Relaxed surfaces of Pd16S7 (I-43m)

Miller indices refer to the conventional cell with roughly a = 8.9 Å. A slab's termination, or an adsorbate's site, needn't be the most stable one. Unless it was free, the lattice is the bulk crystal's, which may come from another functional.

A (111) slab (64 Pd and 28 S atoms), relaxed in RPBE with the first 43 atoms held:
92
Lattice="12.9116 0 0 6.4558 11.1817 0 0 0 25.5707" pbc="T T F"
S 0 0 10.524
Pd 6.456 0.634 10.796
Pd 11.311 3.437 10.819
Pd 14.512 3.437 10.819
Pd 3.777 5.274 10.796
Pd 9.135 5.274 10.796
Pd 8.632 8.077 10.819
Pd 17.191 8.077 10.819
Pd 10.233 10.849 10.819
Pd 15.59 10.849 10.819
S 12.912 5.107 11.208
S 10.879 8.628 11.208
S 14.945 8.628 11.208
Pd 4.855 2.803 11.715
Pd 8.056 2.803 11.715
Pd 6.456 5.575 11.715
Pd 12.912 7.454 12.186
Pd 12.912 1.705 12.411
Pd 7.932 10.329 12.411
Pd 17.891 10.329 12.411
S 6.456 0 13.014
S 3.228 5.591 13.014
S 9.684 5.591 13.014
S 6.456 3.727 13.16
Pd 12.912 4.361 13.432
Pd 10.233 9.001 13.432
Pd 15.59 9.001 13.432
Pd 4.279 0.623 13.454
Pd 8.632 0.623 13.454
Pd 2.679 3.395 13.454
Pd 10.233 3.395 13.454
Pd 4.855 7.164 13.454
Pd 8.056 7.164 13.454
S 2.033 1.174 13.844
S 10.879 1.174 13.844
S 6.456 8.834 13.844
Pd 11.311 6.531 14.351
Pd 14.512 6.531 14.351
Pd 12.912 9.302 14.351
Pd 0 0 14.822
Pd 4.979 2.875 15.047
Pd 7.932 2.875 15.047
Pd 6.456 5.432 15.047
S 12.912 3.667 7.616
S 9.632 9.348 7.616
S 16.191 9.348 7.616
Pd 4.95 2.858 7.66
Pd 7.962 2.858 7.66
Pd 6.456 5.466 7.66
Pd 10.798 4.328 8.136
Pd 15.025 4.328 8.136
Pd 9.147 7.187 8.136
Pd 16.676 7.187 8.136
Pd 11.261 10.848 8.136
Pd 14.562 10.848 8.136
Pd 2.677 1.546 8.373
Pd 10.234 1.546 8.373
Pd 6.456 8.09 8.373
S 6.456 1.24 8.51
S 4.301 4.971 8.51
S 8.61 4.971 8.51
Pd 12.912 1.872 9.076
Pd 8.077 10.246 9.076
Pd 17.746 10.246 9.076
Pd 6.456 3.727 9.76
Pd 11.412 6.589 9.902
Pd 14.411 6.589 9.902
Pd 12.912 9.186 9.902
S 3.207 1.852 10.498
S 9.704 1.852 10.498
S 6.456 7.478 10.498
S 12.912 3.836 15.737
S 12.912 7.454 15.729
S 9.777 9.264 15.737
S 16.046 9.264 15.737
Pd 2.631 1.519 15.986
Pd 10.281 1.519 15.986
Pd 6.456 8.144 15.986
Pd 10.654 4.354 16.059
Pd 15.169 4.354 16.059
Pd 9.097 7.05 16.059
Pd 16.726 7.05 16.059
Pd 11.355 10.96 16.059
Pd 14.468 10.96 16.059
S 6.456 1.43 16.52
S 4.466 4.876 16.52
S 8.446 4.876 16.52
Pd 12.912 1.88 16.877
Pd 8.084 10.242 16.877
Pd 17.739 10.242 16.877
Pd 6.456 3.727 17.354
S 0 0 18.224

A (111) slab (64 Pd and 28 S atoms), relaxed in RPBE with the first 48 atoms held:
92
Lattice="12.9116 0 0 6.4558 11.1817 0 0 0 25.5707" pbc="T T F"
Pd 4.95 2.858 6.41
Pd 7.962 2.858 6.41
S 12.912 3.667 6.366
Pd 6.456 5.466 6.41
S 9.632 9.348 6.366
S 16.191 9.348 6.366
Pd 10.798 4.328 6.886
Pd 15.025 4.328 6.886
Pd 9.147 7.187 6.886
Pd 16.676 7.187 6.886
Pd 11.261 10.848 6.886
Pd 14.562 10.848 6.886
Pd 2.677 1.546 7.123
Pd 10.234 1.546 7.123
Pd 6.456 8.09 7.123
S 6.456 1.24 7.26
S 4.301 4.971 7.26
S 8.61 4.971 7.26
Pd 12.912 1.872 7.826
Pd 8.077 10.246 7.826
Pd 17.746 10.246 7.826
Pd 6.456 3.727 8.51
Pd 11.412 6.589 8.652
Pd 14.411 6.589 8.652
Pd 12.912 9.186 8.652
S 3.207 1.852 9.248
S 9.704 1.852 9.248
S 6.456 7.478 9.248
S 0 0 9.274
Pd 6.456 0.634 9.546
Pd 3.777 5.274 9.546
Pd 9.135 5.274 9.546
Pd 11.311 3.437 9.569
Pd 14.512 3.437 9.569
Pd 8.632 8.077 9.569
Pd 17.191 8.077 9.569
Pd 10.233 10.849 9.569
Pd 15.59 10.849 9.569
S 12.912 5.107 9.958
S 10.879 8.628 9.958
S 14.945 8.628 9.958
Pd 4.855 2.803 10.465
Pd 8.056 2.803 10.465
Pd 6.456 5.575 10.465
Pd 12.912 7.454 10.936
Pd 12.912 1.705 11.161
Pd 7.932 10.329 11.161
Pd 17.891 10.329 11.161
S 6.456 0.067 11.76
S 3.286 5.557 11.76
S 9.625 5.557 11.76
S 6.456 3.727 11.925
Pd 4.254 0.656 12.207
Pd 8.658 0.656 12.207
Pd 2.695 3.356 12.207
Pd 10.217 3.356 12.207
Pd 12.912 4.401 12.214
Pd 4.897 7.17 12.207
Pd 8.015 7.17 12.207
Pd 10.267 8.981 12.214
Pd 15.556 8.981 12.214
S 1.993 1.151 12.543
S 10.919 1.151 12.543
S 6.456 8.881 12.543
Pd 11.278 6.511 13.055
Pd 14.545 6.511 13.055
Pd 12.912 9.341 13.055
Pd 0 0 13.64
Pd 4.922 2.842 14.007
Pd 7.99 2.842 14.007
Pd 6.456 5.499 14.007
S 12.912 7.454 14.387
S 12.912 3.875 14.513
S 9.811 9.244 14.513
S 16.012 9.244 14.513
Pd 2.563 1.48 14.699
Pd 10.349 1.48 14.699
Pd 6.456 8.223 14.699
Pd 10.64 4.351 14.813
Pd 15.183 4.351 14.813
Pd 9.088 7.039 14.813
Pd 16.735 7.039 14.813
Pd 11.36 10.974 14.813
Pd 14.463 10.974 14.813
S 6.456 1.428 15.329
S 4.464 4.877 15.329
S 8.447 4.877 15.329
Pd 12.912 1.915 15.656
Pd 8.114 10.224 15.656
Pd 17.709 10.224 15.656
Pd 6.456 3.727 16.216
S 0 0 16.96

A (111) slab (64 Pd and 28 S atoms), relaxed in RPBE with the first 44 atoms held:
92
Lattice="12.9116 0 0 6.4558 11.1817 0 0 0 25.5707" pbc="T T F"
S 0 0 6.097
Pd 6.456 3.727 6.966
Pd 12.912 1.88 7.444
Pd 8.084 10.242 7.444
Pd 17.739 10.242 7.444
S 6.456 1.43 7.801
S 4.466 4.876 7.801
S 8.446 4.876 7.801
Pd 2.631 1.519 8.334
Pd 10.281 1.519 8.334
Pd 10.654 4.354 8.262
Pd 15.169 4.354 8.262
Pd 9.097 7.05 8.262
Pd 16.726 7.05 8.262
Pd 6.456 8.144 8.334
Pd 11.355 10.96 8.262
Pd 14.468 10.96 8.262
S 12.912 3.836 8.584
S 12.912 7.454 8.591
S 9.777 9.264 8.584
S 16.046 9.264 8.584
Pd 4.979 2.875 9.274
Pd 7.932 2.875 9.274
Pd 6.456 5.432 9.274
Pd 0 0 9.499
Pd 11.311 6.531 9.97
Pd 14.512 6.531 9.97
Pd 12.912 9.302 9.97
S 2.033 1.174 10.477
S 10.879 1.174 10.477
S 6.456 8.834 10.477
Pd 4.279 0.623 10.867
Pd 8.632 0.623 10.867
Pd 2.679 3.395 10.867
Pd 10.233 3.395 10.867
Pd 12.912 4.361 10.889
Pd 4.855 7.164 10.867
Pd 8.056 7.164 10.867
Pd 10.233 9.001 10.889
Pd 15.59 9.001 10.889
S 6.456 3.727 11.161
S 6.456 0 11.307
S 3.228 5.591 11.307
S 9.684 5.591 11.307
Pd 12.912 1.695 11.91
Pd 7.924 10.334 11.91
Pd 17.899 10.334 11.91
Pd 12.912 7.454 12.129
Pd 4.818 2.782 12.542
Pd 8.094 2.782 12.542
Pd 6.456 5.619 12.542
S 12.912 5.145 13.13
S 10.911 8.609 13.13
S 14.912 8.609 13.13
Pd 6.456 0.656 13.512
Pd 11.345 3.461 13.524
Pd 14.478 3.461 13.524
Pd 3.796 5.263 13.512
Pd 9.115 5.263 13.512
Pd 8.67 8.095 13.524
Pd 17.153 8.095 13.524
Pd 10.236 10.808 13.524
Pd 15.587 10.808 13.524
S 3.169 1.83 13.781
S 9.743 1.83 13.781
S 6.456 7.522 13.781
S 0 0 13.901
Pd 11.399 6.581 14.431
Pd 14.424 6.581 14.431
Pd 12.912 9.201 14.431
Pd 6.456 3.727 14.462
Pd 12.912 1.893 15.31
Pd 8.095 10.235 15.31
Pd 17.728 10.235 15.31
S 6.456 1.227 15.792
S 4.29 4.977 15.792
S 8.621 4.977 15.792
Pd 2.686 1.551 15.923
Pd 10.225 1.551 15.923
Pd 6.456 8.08 15.923
Pd 10.8 4.334 16.201
Pd 15.024 4.334 16.201
Pd 9.153 7.186 16.201
Pd 16.67 7.186 16.201
Pd 11.265 10.844 16.201
Pd 14.558 10.844 16.201
Pd 4.96 2.864 16.584
Pd 7.951 2.864 16.584
Pd 6.456 5.454 16.584
S 12.912 3.701 16.757
S 9.661 9.331 16.757
S 16.162 9.331 16.757

A (111) slab with C added as an adsorbate (1 C, 64 Pd and 28 S atoms), relaxed in RPBE with the first 48 atoms held:
93
Lattice="12.9116 0 0 6.4558 11.1817 0 0 0 25.5707" pbc="T T F"
Pd 4.95 2.858 6.41
Pd 7.962 2.858 6.41
S 12.912 3.667 6.366
Pd 6.456 5.466 6.41
S 9.632 9.348 6.366
S 16.191 9.348 6.366
Pd 10.798 4.328 6.886
Pd 15.025 4.328 6.886
Pd 9.147 7.187 6.886
Pd 16.676 7.187 6.886
Pd 11.261 10.848 6.886
Pd 14.562 10.848 6.886
Pd 2.677 1.546 7.123
Pd 10.234 1.546 7.123
Pd 6.456 8.09 7.123
S 6.456 1.24 7.26
S 4.301 4.971 7.26
S 8.61 4.971 7.26
Pd 12.912 1.872 7.826
Pd 8.077 10.246 7.826
Pd 17.746 10.246 7.826
Pd 6.456 3.727 8.51
Pd 11.412 6.589 8.652
Pd 14.411 6.589 8.652
Pd 12.912 9.186 8.652
S 3.207 1.852 9.248
S 9.704 1.852 9.248
S 6.456 7.478 9.248
S 0 0 9.274
Pd 6.456 0.634 9.546
Pd 3.777 5.274 9.546
Pd 9.135 5.274 9.546
Pd 11.311 3.437 9.569
Pd 14.512 3.437 9.569
Pd 8.632 8.077 9.569
Pd 17.191 8.077 9.569
Pd 10.233 10.849 9.569
Pd 15.59 10.849 9.569
S 12.912 5.107 9.958
S 10.879 8.628 9.958
S 14.945 8.628 9.958
Pd 4.855 2.803 10.465
Pd 8.056 2.803 10.465
Pd 6.456 5.575 10.465
Pd 12.912 7.454 10.936
Pd 12.912 1.705 11.161
Pd 7.932 10.329 11.161
Pd 17.891 10.329 11.161
S 6.452 0.06 11.762
S 3.279 5.587 11.771
S 9.629 5.584 11.756
S 6.466 3.734 11.942
Pd 4.224 0.579 12.19
Pd 8.658 0.686 12.213
Pd 10.315 3.406 12.187
Pd 13.004 4.405 12.218
Pd 4.855 7.249 12.19
Pd 7.991 7.191 12.215
Pd 10.218 8.923 12.214
Pd 15.491 9.067 12.222
Pd 2.745 3.38 12.273
S 2.007 1.177 12.571
S 10.924 1.194 12.55
S 6.458 8.92 12.575
Pd 11.292 6.494 13.058
Pd 14.519 6.541 13.054
Pd 12.853 9.351 13.071
Pd 12.906 0.067 13.611
Pd 5.215 2.623 13.747
Pd 8.073 3.094 13.757
Pd 6.287 5.412 13.759
S 12.891 7.466 14.408
S 13.234 3.9 14.499
S 9.587 9 14.477
S 15.795 9.687 14.477
Pd 2.704 1.58 14.695
Pd 10.28 1.575 14.691
Pd 16.533 7.44 14.688
Pd 7.697 0.095 14.844
Pd 9.044 6.757 14.838
Pd 10.957 4.324 14.864
Pd 6.36 7.993 14.869
Pd 11.102 10.738 14.878
Pd 15.41 4.543 15.032
C 5.178 6.32 15.153
S 8.733 4.546 15.473
S 5.901 1.372 15.572
Pd 13.01 1.932 15.615
Pd 7.992 10.165 15.591
Pd 17.684 10.323 15.593
Pd 6.468 3.742 16.016
S 4.506 5.167 16.233
S 12.887 0.039 16.934

A (111) slab with C added as an adsorbate (1 C, 64 Pd and 28 S atoms), relaxed in RPBE with the first 48 atoms held:
93
Lattice="12.9116 0 0 6.4558 11.1817 0 0 0 25.5707" pbc="T T F"
Pd 4.95 2.858 6.41
Pd 7.962 2.858 6.41
S 12.912 3.667 6.366
Pd 6.456 5.466 6.41
S 9.632 9.348 6.366
S 16.191 9.348 6.366
Pd 10.798 4.328 6.886
Pd 15.025 4.328 6.886
Pd 9.147 7.187 6.886
Pd 16.676 7.187 6.886
Pd 11.261 10.848 6.886
Pd 14.562 10.848 6.886
Pd 2.677 1.546 7.123
Pd 10.234 1.546 7.123
Pd 6.456 8.09 7.123
S 6.456 1.24 7.26
S 4.301 4.971 7.26
S 8.61 4.971 7.26
Pd 12.912 1.872 7.826
Pd 8.077 10.246 7.826
Pd 17.746 10.246 7.826
Pd 6.456 3.727 8.51
Pd 11.412 6.589 8.652
Pd 14.411 6.589 8.652
Pd 12.912 9.186 8.652
S 3.207 1.852 9.248
S 9.704 1.852 9.248
S 6.456 7.478 9.248
S 0 0 9.274
Pd 6.456 0.634 9.546
Pd 3.777 5.274 9.546
Pd 9.135 5.274 9.546
Pd 11.311 3.437 9.569
Pd 14.512 3.437 9.569
Pd 8.632 8.077 9.569
Pd 17.191 8.077 9.569
Pd 10.233 10.849 9.569
Pd 15.59 10.849 9.569
S 12.912 5.107 9.958
S 10.879 8.628 9.958
S 14.945 8.628 9.958
Pd 4.855 2.803 10.465
Pd 8.056 2.803 10.465
Pd 6.456 5.575 10.465
Pd 12.912 7.454 10.936
Pd 12.912 1.705 11.161
Pd 7.932 10.329 11.161
Pd 17.891 10.329 11.161
S 6.486 0.06 11.76
S 9.646 5.535 11.76
S 3.281 5.559 11.765
S 6.444 3.734 11.917
Pd 4.289 0.639 12.201
Pd 8.681 0.655 12.225
Pd 10.228 3.336 12.225
Pd 2.709 3.352 12.213
Pd 12.936 4.385 12.184
Pd 8.046 7.148 12.201
Pd 4.907 7.159 12.212
Pd 10.281 8.973 12.202
Pd 15.582 8.967 12.184
S 10.928 1.145 12.498
S 2.039 1.143 12.552
S 6.484 8.844 12.552
Pd 11.302 6.495 13.054
Pd 14.538 6.515 13.062
Pd 12.938 9.328 13.054
Pd 12.901 0.007 13.786
Pd 5.026 2.837 13.93
Pd 6.511 5.41 13.929
Pd 8.184 2.729 14.233
S 12.903 7.459 14.402
S 12.984 4.073 14.508
S 15.877 9.079 14.509
S 9.864 9.214 14.512
Pd 2.708 1.461 14.695
Pd 6.542 8.106 14.695
Pd 10.7 4.314 14.839
Pd 9.154 7.006 14.813
Pd 11.422 10.932 14.813
Pd 14.527 10.938 14.839
Pd 10.489 1.399 14.882
Pd 15.256 4.36 14.866
Pd 16.762 6.968 14.865
S 4.557 4.82 15.329
S 6.504 1.386 15.364
S 8.505 4.857 15.363
C 12.109 0.463 15.595
Pd 13.162 2.173 15.716
Pd 17.608 9.878 15.717
Pd 8.189 10.18 15.674
Pd 6.516 3.692 16.224
S 6.529 11.139 17.066

A (111) slab with C added as an adsorbate (1 C, 64 Pd and 28 S atoms), relaxed in RPBE with the first 48 atoms held:
93
Lattice="12.9116 0 0 6.4558 11.1817 0 0 0 25.5707" pbc="T T F"
Pd 4.95 2.858 6.41
Pd 7.962 2.858 6.41
S 12.912 3.667 6.366
Pd 6.456 5.466 6.41
S 9.632 9.348 6.366
S 16.191 9.348 6.366
Pd 10.798 4.328 6.886
Pd 15.025 4.328 6.886
Pd 9.147 7.187 6.886
Pd 16.676 7.187 6.886
Pd 11.261 10.848 6.886
Pd 14.562 10.848 6.886
Pd 2.677 1.546 7.123
Pd 10.234 1.546 7.123
Pd 6.456 8.09 7.123
S 6.456 1.24 7.26
S 4.301 4.971 7.26
S 8.61 4.971 7.26
Pd 12.912 1.872 7.826
Pd 8.077 10.246 7.826
Pd 17.746 10.246 7.826
Pd 6.456 3.727 8.51
Pd 11.412 6.589 8.652
Pd 14.411 6.589 8.652
Pd 12.912 9.186 8.652
S 3.207 1.852 9.248
S 9.704 1.852 9.248
S 6.456 7.478 9.248
S 0 0 9.274
Pd 6.456 0.634 9.546
Pd 3.777 5.274 9.546
Pd 9.135 5.274 9.546
Pd 11.311 3.437 9.569
Pd 14.512 3.437 9.569
Pd 8.632 8.077 9.569
Pd 17.191 8.077 9.569
Pd 10.233 10.849 9.569
Pd 15.59 10.849 9.569
S 12.912 5.107 9.958
S 10.879 8.628 9.958
S 14.945 8.628 9.958
Pd 4.855 2.803 10.465
Pd 8.056 2.803 10.465
Pd 6.456 5.575 10.465
Pd 12.912 7.454 10.936
Pd 12.912 1.705 11.161
Pd 7.932 10.329 11.161
Pd 17.891 10.329 11.161
S 3.256 5.543 11.747
S 6.457 0.056 11.757
S 9.586 5.561 11.8
S 6.474 3.727 11.904
Pd 8.672 0.621 12.184
Pd 4.256 0.653 12.226
Pd 2.692 3.332 12.216
Pd 12.894 4.384 12.201
Pd 4.825 7.214 12.16
Pd 10.261 8.972 12.195
Pd 15.518 8.973 12.21
Pd 10.191 3.377 12.277
Pd 7.995 7.173 12.276
S 2.007 1.13 12.547
S 6.414 8.873 12.55
S 10.904 1.162 12.589
Pd 11.243 6.524 13.088
Pd 14.527 6.486 13.054
Pd 12.898 9.333 13.06
Pd 6.437 11.1 13.612
Pd 7.712 2.762 13.734
Pd 6.14 5.318 13.662
Pd 4.779 2.748 14.272
S 12.914 7.445 14.395
S 13.04 3.717 14.451
S 9.846 9.311 14.466
S 15.982 9.268 14.484
Pd 2.462 1.352 14.738
Pd 10.2 1.611 14.697
Pd 6.405 8.056 14.66
Pd 15.256 4.297 14.834
Pd 16.69 7.075 14.823
Pd 14.448 10.971 14.826
Pd 10.904 4.449 14.941
Pd 11.4 11.006 14.86
Pd 9.118 7.146 15.151
S 4.504 4.943 15.333
S 6.513 1.484 15.359
Pd 12.834 1.787 15.639
Pd 8.056 10.07 15.633
Pd 17.672 10.232 15.617
C 9.341 5.229 15.717
Pd 6.512 3.837 16.141
S 8.124 5.423 16.802
S 6.435 11.068 16.965

A (111) slab (64 Pd and 28 S atoms), relaxed in RPBE with the first 48 atoms held:
92
Lattice="12.9116 0 0 6.4558 11.1817 0 0 0 25.5707" pbc="T T F"
Pd 4.95 2.858 6.41
Pd 7.962 2.858 6.41
S 12.912 3.667 6.366
Pd 6.456 5.466 6.41
S 9.632 9.348 6.366
S 16.191 9.348 6.366
Pd 10.798 4.328 6.886
Pd 15.025 4.328 6.886
Pd 9.147 7.187 6.886
Pd 16.676 7.187 6.886
Pd 11.261 10.848 6.886
Pd 14.562 10.848 6.886
Pd 2.677 1.546 7.123
Pd 10.234 1.546 7.123
Pd 6.456 8.09 7.123
S 6.456 1.24 7.26
S 4.301 4.971 7.26
S 8.61 4.971 7.26
Pd 12.912 1.872 7.826
Pd 8.077 10.246 7.826
Pd 17.746 10.246 7.826
Pd 6.456 3.727 8.51
Pd 11.412 6.589 8.652
Pd 14.411 6.589 8.652
Pd 12.912 9.186 8.652
S 3.207 1.852 9.248
S 9.704 1.852 9.248
S 6.456 7.478 9.248
S 0 0 9.274
Pd 6.456 0.634 9.546
Pd 3.777 5.274 9.546
Pd 9.135 5.274 9.546
Pd 11.311 3.437 9.569
Pd 14.512 3.437 9.569
Pd 8.632 8.077 9.569
Pd 17.191 8.077 9.569
Pd 10.233 10.849 9.569
Pd 15.59 10.849 9.569
S 12.912 5.107 9.958
S 10.879 8.628 9.958
S 14.945 8.628 9.958
Pd 4.855 2.803 10.465
Pd 8.056 2.803 10.465
Pd 6.456 5.575 10.465
Pd 12.912 7.454 10.936
Pd 12.912 1.705 11.161
Pd 7.932 10.329 11.161
Pd 17.891 10.329 11.161
S 6.453 0.131 11.8
S 3.342 5.528 11.803
S 9.57 5.525 11.803
S 6.456 3.729 11.91
Pd 4.195 0.612 12.208
Pd 8.708 0.609 12.217
Pd 2.627 3.335 12.218
Pd 10.281 3.33 12.21
Pd 12.908 4.431 12.231
Pd 4.889 7.24 12.21
Pd 8.028 7.237 12.22
Pd 10.293 8.972 12.229
Pd 15.532 8.965 12.229
S 1.973 1.144 12.601
S 10.93 1.14 12.606
S 6.459 8.898 12.609
Pd 11.245 6.499 13.062
Pd 14.573 6.493 13.063
Pd 12.913 9.378 13.062
Pd 6.435 1.982 13.541
Pd 4.952 4.607 13.543
Pd 7.97 4.579 13.545
Pd 12.908 0 13.628
S 12.91 7.457 14.334
S 12.907 3.878 14.512
S 16.014 9.243 14.508
S 9.814 9.259 14.508
Pd 2.653 1.537 14.719
Pd 10.252 1.537 14.725
Pd 6.455 8.117 14.729
Pd 10.671 4.39 14.894
Pd 15.141 4.387 14.916
Pd 9.138 7.073 14.918
Pd 16.69 7.053 14.897
Pd 11.376 10.937 14.896
Pd 14.458 10.923 14.917
Pd 12.909 1.903 15.612
Pd 8.102 10.237 15.614
Pd 17.718 10.233 15.614
S 6.46 1.273 15.783
Pd 6.455 3.722 15.839
S 4.329 4.961 15.781
S 8.586 4.97 15.781
S 12.909 0.002 16.931

A (111) slab with O added as an adsorbate (1 O, 64 Pd and 28 S atoms), relaxed in RPBE with the first 48 atoms held:
93
Lattice="12.9116 0 0 6.4558 11.1817 0 0 0 25.5707" pbc="T T F"
Pd 4.95 2.858 6.41
Pd 7.962 2.858 6.41
S 12.912 3.667 6.366
Pd 6.456 5.466 6.41
S 9.632 9.348 6.366
S 16.191 9.348 6.366
Pd 10.798 4.328 6.886
Pd 15.025 4.328 6.886
Pd 9.147 7.187 6.886
Pd 16.676 7.187 6.886
Pd 11.261 10.848 6.886
Pd 14.562 10.848 6.886
Pd 2.677 1.546 7.123
Pd 10.234 1.546 7.123
Pd 6.456 8.09 7.123
S 6.456 1.24 7.26
S 4.301 4.971 7.26
S 8.61 4.971 7.26
Pd 12.912 1.872 7.826
Pd 8.077 10.246 7.826
Pd 17.746 10.246 7.826
Pd 6.456 3.727 8.51
Pd 11.412 6.589 8.652
Pd 14.411 6.589 8.652
Pd 12.912 9.186 8.652
S 3.207 1.852 9.248
S 9.704 1.852 9.248
S 6.456 7.478 9.248
S 0 0 9.274
Pd 6.456 0.634 9.546
Pd 3.777 5.274 9.546
Pd 9.135 5.274 9.546
Pd 11.311 3.437 9.569
Pd 14.512 3.437 9.569
Pd 8.632 8.077 9.569
Pd 17.191 8.077 9.569
Pd 10.233 10.849 9.569
Pd 15.59 10.849 9.569
S 12.912 5.107 9.958
S 10.879 8.628 9.958
S 14.945 8.628 9.958
Pd 4.855 2.803 10.465
Pd 8.056 2.803 10.465
Pd 6.456 5.575 10.465
Pd 12.912 7.454 10.936
Pd 12.912 1.705 11.161
Pd 7.932 10.329 11.161
Pd 17.891 10.329 11.161
S 6.452 0.075 11.763
S 9.612 5.549 11.776
S 3.291 5.551 11.763
S 6.471 3.736 11.924
Pd 4.248 0.657 12.2
Pd 8.65 0.661 12.218
Pd 10.213 3.346 12.205
Pd 2.693 3.351 12.2
Pd 12.907 4.399 12.207
Pd 4.897 7.161 12.218
Pd 8.004 7.172 12.205
Pd 10.263 8.979 12.207
Pd 15.542 8.973 12.21
S 10.916 1.146 12.542
S 1.994 1.151 12.542
S 6.451 8.881 12.542
Pd 11.276 6.51 13.055
Pd 14.545 6.501 13.053
Pd 12.902 9.346 13.053
Pd 19.353 11.174 13.64
Pd 7.979 2.943 14.024
Pd 6.538 5.438 14.024
Pd 4.833 2.79 14.073
S 12.911 7.454 14.378
S 12.943 3.855 14.502
S 16.003 9.239 14.5
S 9.81 9.281 14.502
Pd 2.488 1.436 14.717
Pd 10.306 1.472 14.687
Pd 6.428 8.189 14.687
Pd 10.676 4.341 14.818
Pd 15.194 4.328 14.819
Pd 16.729 7.028 14.821
Pd 9.098 7.075 14.818
Pd 11.345 10.994 14.819
Pd 14.451 10.974 14.821
S 6.449 1.424 15.32
S 4.458 4.874 15.32
S 8.539 4.93 15.288
Pd 17.693 10.215 15.647
Pd 12.863 1.901 15.664
Pd 8.078 10.189 15.664
Pd 6.187 3.572 16.272
O 8.163 4.713 16.771
S 19.337 11.164 16.962

A (111) slab with O added as an adsorbate (1 O, 64 Pd and 28 S atoms), relaxed in RPBE with the first 44 atoms held:
93
Lattice="12.9116 0 0 6.4558 11.1817 0 0 0 25.5707" pbc="T T F"
S 0 0 6.097
Pd 6.456 3.727 6.966
Pd 12.912 1.88 7.444
Pd 8.084 10.242 7.444
Pd 17.739 10.242 7.444
S 6.456 1.43 7.801
S 4.466 4.876 7.801
S 8.446 4.876 7.801
Pd 2.631 1.519 8.334
Pd 10.281 1.519 8.334
Pd 10.654 4.354 8.262
Pd 15.169 4.354 8.262
Pd 9.097 7.05 8.262
Pd 16.726 7.05 8.262
Pd 6.456 8.144 8.334
Pd 11.355 10.96 8.262
Pd 14.468 10.96 8.262
S 12.912 3.836 8.584
S 12.912 7.454 8.591
S 9.777 9.264 8.584
S 16.046 9.264 8.584
Pd 4.979 2.875 9.274
Pd 7.932 2.875 9.274
Pd 6.456 5.432 9.274
Pd 0 0 9.499
Pd 11.311 6.531 9.97
Pd 14.512 6.531 9.97
Pd 12.912 9.302 9.97
S 2.033 1.174 10.477
S 10.879 1.174 10.477
S 6.456 8.834 10.477
Pd 4.279 0.623 10.867
Pd 8.632 0.623 10.867
Pd 2.679 3.395 10.867
Pd 10.233 3.395 10.867
Pd 12.912 4.361 10.889
Pd 4.855 7.164 10.867
Pd 8.056 7.164 10.867
Pd 10.233 9.001 10.889
Pd 15.59 9.001 10.889
S 6.456 3.727 11.161
S 6.456 0 11.307
S 3.228 5.591 11.307
S 9.684 5.591 11.307
Pd 12.901 1.691 11.929
Pd 7.919 10.337 11.913
Pd 17.897 10.345 11.929
Pd 12.913 7.454 12.12
Pd 8.117 2.768 12.503
Pd 4.823 2.836 12.59
Pd 6.411 5.588 12.59
S 12.888 5.158 13.126
S 10.877 8.629 13.147
S 14.889 8.623 13.126
Pd 6.424 0.685 13.506
Pd 11.317 3.472 13.521
Pd 14.444 3.475 13.538
Pd 3.723 5.305 13.537
Pd 9.074 5.276 13.506
Pd 8.628 8.108 13.498
Pd 17.124 8.117 13.538
Pd 10.204 10.837 13.498
Pd 15.563 10.826 13.521
S 9.731 1.836 13.801
S 3.146 1.856 13.796
S 6.422 7.529 13.796
S 12.896 0.009 13.894
Pd 11.379 6.586 14.392
Pd 12.898 9.216 14.392
Pd 6.629 3.627 14.512
Pd 14.382 6.606 14.479
Pd 12.825 1.891 15.309
Pd 8.146 10.206 15.335
Pd 17.686 10.311 15.309
S 6.367 1.427 15.764
S 8.404 4.955 15.764
Pd 2.612 1.568 15.928
S 4.02 5.133 15.859
Pd 6.404 8.136 15.928
Pd 10.127 1.608 15.966
Pd 9.122 7.176 16.12
Pd 11.258 10.876 16.12
Pd 14.816 4.321 16.241
Pd 10.617 4.415 16.186
Pd 16.577 7.372 16.241
Pd 14.396 10.961 16.186
Pd 4.808 3.018 16.505
Pd 6.246 5.509 16.505
S 9.719 9.298 16.722
S 12.695 3.691 16.757
S 16.062 9.523 16.757
Pd 7.868 2.912 16.855
O 9.462 9.446 18.209
